Relaxed structures: Ca2MgRh2

In Ca2MgRh2, a fraction x of the Rh atoms was replaced by Co. Every composition used one cell of 10 atoms with 4 of these sites, and the atoms and the lattice relaxed.

Ca2MgRh2 (C2/m), relaxed in PBEsol:
{"group": "C2/m", "cell": {"a": 9.561, "b": 5.741, "c": 4.222, "beta": 116.13}, "sites": [["Ca", "4i", 0.2021, 0.5, 0.7021], ["Mg", "2c", 0, 0, 0.5], ["Rh", "4g", 0, 0.2733, 0]]}

Ca2MgRh2 (C2/m), relaxed in r2SCAN:
{"group": "C2/m", "cell": {"a": 9.666, "b": 5.804, "c": 4.215, "beta": 115.78}, "sites": [["Ca", "4i", 0.2017, 0.5, 0.7017], ["Mg", "2c", 0, 0, 0.5], ["Rh", "4g", 0, 0.2734, 0]]}

Ca2MgRh2 (C2/m), relaxed in HSE06:
{"group": "C2/m", "cell": {"a": 9.636, "b": 5.891, "c": 4.16, "beta": 115.49}, "sites": [["Ca", "4i", 0.2011, 0.5, 0.7011], ["Mg", "2c", 0, 0, 0.5], ["Rh", "4g", 0, 0.2704, 0]]}

Ca2MgRh2 (C2/m), relaxed in HISS:
{"group": "C2/m", "cell": {"a": 9.604, "b": 5.955, "c": 4.11, "beta": 115.26}, "sites": [["Ca", "4i", 0.2, 0.5, 0.7002], ["Mg", "2c", 0, 0, 0.5], ["Rh", "4g", 0, 0.2678, 0]]}

Ca4Mg2CoRh3 (C2), spin-polarized, relaxed in r2SCAN:
{"group": "C2", "cell": {"a": 9.862, "b": 5.641, "c": 8.629, "beta": 116.04}, "sites": [["Ca", "4c", 0.1984, 0.4982, 0.8452], ["Ca", "4c", 0.2034, 0.5038, 0.3556], ["Co", "2a", 0, 0.2836, 0], ["Mg", "4c", 0.0027, 0.9962, 0.7483], ["Rh", "2a", 0, 0.7239, 0], ["Rh", "2b", 0, 0.2698, 0.5], ["Rh", "2b", 0, 0.7263, 0.5]]}

Ca4Mg2CoRh3 (C2), spin-polarized, relaxed in HSE06 (doubtful):
{"group": "C2", "cell": {"a": 9.873, "b": 5.737, "c": 8.641, "beta": 115.97}, "sites": [["Ca", "4c", 0.1972, 0.4962, 0.8406], ["Ca", "4c", 0.2041, 0.5057, 0.3591], ["Co", "2a", 0, 0.2836, 0], ["Mg", "4c", 0.0037, 0.9902, 0.7436], ["Rh", "2a", 0, 0.7445, 0], ["Rh", "2b", 0, 0.264, 0.5], ["Rh", "2b", 0, 0.7238, 0.5]]}

Ca4Mg2CoRh3 (C2), spin-polarized, relaxed in HISS (doubtful):
{"group": "C2", "cell": {"a": 9.855, "b": 5.811, "c": 8.558, "beta": 115.76}, "sites": [["Ca", "4c", 0.1966, 0.4958, 0.8387], ["Ca", "4c", 0.2038, 0.5067, 0.3602], ["Co", "2a", 0, 0.2839, 0], ["Mg", "4c", 0.0047, 0.9889, 0.7433], ["Rh", "2a", 0, 0.7477, 0], ["Rh", "2b", 0, 0.2611, 0.5], ["Rh", "2b", 0, 0.7245, 0.5]]}

Ca2MgCoRh (C2/c), spin-polarized, unstable to distortion according to a learned potential, relaxed in r2SCAN (doubtful):
{"group": "C2/c", "cell": {"a": 10.207, "b": 5.217, "c": 9.045, "beta": 116.46}, "sites": [["Ca", "8f", 0.2005, 0.4965, 0.0999], ["Co", "4e", 0, 0.2649, 0.25], ["Mg", "4a", 0, 0, 0], ["Rh", "4e", 0, 0.257, 0.75]]}

Ca2MgCoRh (C2/c), spin-polarized, unstable to distortion according to a learned potential, relaxed in HSE06 (doubtful):
{"group": "C2/c", "cell": {"a": 10.187, "b": 5.454, "c": 9.063, "beta": 116.7}, "sites": [["Ca", "8f", 0.2003, 0.4913, 0.0995], ["Co", "4e", 0, 0.2778, 0.25], ["Mg", "4a", 0, 0, 0], ["Rh", "4e", 0, 0.239, 0.75]]}

Ca2MgCoRh (C2/c), spin-polarized, unstable to distortion according to a learned potential, relaxed in HISS (doubtful):
{"group": "C2/c", "cell": {"a": 10.159, "b": 5.54, "c": 9.012, "beta": 116.63}, "sites": [["Ca", "8f", 0.2005, 0.4901, 0.0994], ["Co", "4e", 0, 0.2814, 0.25], ["Mg", "4a", 0, 0, 0], ["Rh", "4e", 0, 0.2361, 0.75]]}

Ca4Mg2Co3Rh (C2), spin-polarized, relaxed in r2SCAN:
{"group": "C2", "cell": {"a": 10.316, "b": 5.074, "c": 9.105, "beta": 116.36}, "sites": [["Ca", "4c", 0.201, 0.5018, 0.3511], ["Ca", "4c", 0.2011, 0.4993, 0.8496], ["Co", "2a", 0, 0.2611, 0], ["Co", "2b", 0, 0.2571, 0.5], ["Co", "2b", 0, 0.7385, 0.5], ["Mg", "4c", 0.0004, 0.9979, 0.2519], ["Rh", "2a", 0, 0.7455, 0]]}

Ca4Mg2Co3Rh (C2), spin-polarized, relaxed in HSE06 (doubtful):
{"group": "C2", "cell": {"a": 10.395, "b": 5.443, "c": 9.245, "beta": 116.57}, "sites": [["Ca", "4c", 0.197, 0.5048, 0.342], ["Ca", "4c", 0.2049, 0.4952, 0.8575], ["Co", "2a", 0, 0.2708, 0], ["Co", "2b", 0, 0.245, 0.5], ["Co", "2b", 0, 0.7477, 0.5], ["Mg", "4c", 0, 0.9921, 0.245], ["Rh", "2a", 0, 0.7523, 0]]}

Ca4Mg2Co3Rh (C2), spin-polarized, relaxed in HISS (doubtful):
{"group": "C2", "cell": {"a": 10.455, "b": 5.517, "c": 9.247, "beta": 116.62}, "sites": [["Ca", "4c", 0.1957, 0.5057, 0.3396], ["Ca", "4c", 0.2056, 0.4947, 0.8591], ["Co", "2a", 0, 0.2729, 0], ["Co", "2b", 0, 0.2464, 0.5], ["Co", "2b", 0, 0.7454, 0.5], ["Mg", "4c", 0.0007, 0.9909, 0.2431], ["Rh", "2a", 0, 0.7528, 0]]}

Ca2MgCo2 (C2/m), spin-polarized, relaxed in PBEsol:
{"group": "C2/m", "cell": {"a": 9.997, "b": 4.996, "c": 4.429, "beta": 116.22}, "sites": [["Ca", "4i", 0.2019, 0.5, 0.7021], ["Co", "4g", 0, 0.2668, 0], ["Mg", "2c", 0, 0, 0.5]]}

Ca2MgCo2 (started in C2/m), spin-polarized, relaxed in r2SCAN (doubtful):
{"group": "Immm", "cell": {"a": 4.687, "b": 4.833, "c": 9.614}, "sites": [["Ca", "4i", 0, 0, 0.2986], ["Co", "4g", 0, 0.2606, 0], ["Mg", "2b", 0, 0.5, 0.5]]}
